La2AgAs2O (C2/m)

La2AgAs2O was derived from La2AgP2O (C2/m; itself a constructed crystal) by replacing P by As.

Method
The geometry is from PBEsol (VASP, 520 eV cutoff) under symmetry constraints. Single-point runs followed with EV93 (VASP). Values from the machine-learned potential SevenNet-0 follow a separate relaxation.

Computing times, on virtual CPUs of a shared Intel Xeon server
Method | k-points | One run
PBEsol (VASP) | 8×8×8 | 4.7 min on 16 CPUs
EV93 (VASP) | 8×8×8 | 10 min on 6 CPUs
SevenNet-0 | n/a | under 1 s on 1 CPU
One run is the wall time to compute the 12-atom cell from scratch, at fixed geometry with those k-points, plus any analysis of its bands, orbitals and charges, which differs between methods.

EV93 is Engel and Vosko's GGA, whose exchange was fitted to atoms' potentials and not to energies. EV93 typically makes a semiconductor's gap 0.6 eV too narrow.

Structure
data_La2AgAs2O
_symmetry_space_group_name_H-M 'C2/m'
_symmetry_Int_Tables_number 12
_cell_length_a 15.027
_cell_length_b 4.382
_cell_length_c 10.796
_cell_angle_alpha 90
_cell_angle_beta 133.17
_cell_angle_gamma 90
loop_
_atom_site_label
_atom_site_fract_x
_atom_site_fract_y
_atom_site_fract_z
O1 0.2814 0 0.6259
As1 0.1486 0 0.0375
As2 0.5446 0 0.4383
Ag1 0.3711 0 0.1127
La1 0.1302 0 0.3128
La2 0.1743 0 0.7141

Ag has 4 As at 2.57 to 2.85 Å.

Properties
Band gap (eV): PBEsol gives 0.00, EV93 gives 0.15
Formation energy (eV/atom): PBEsol gives −1.707, SevenNet-0 gives −1.684
Volume per atom (Å³): PBEsol gives 21.60, SevenNet-0 gives 23.18
Bulk modulus (GPa): SevenNet-0 gives 65

It has no band gap in PBEsol.

Stability
At 0 K, SevenNet-0 finds no imaginary vibration in a supercell of 24 atoms.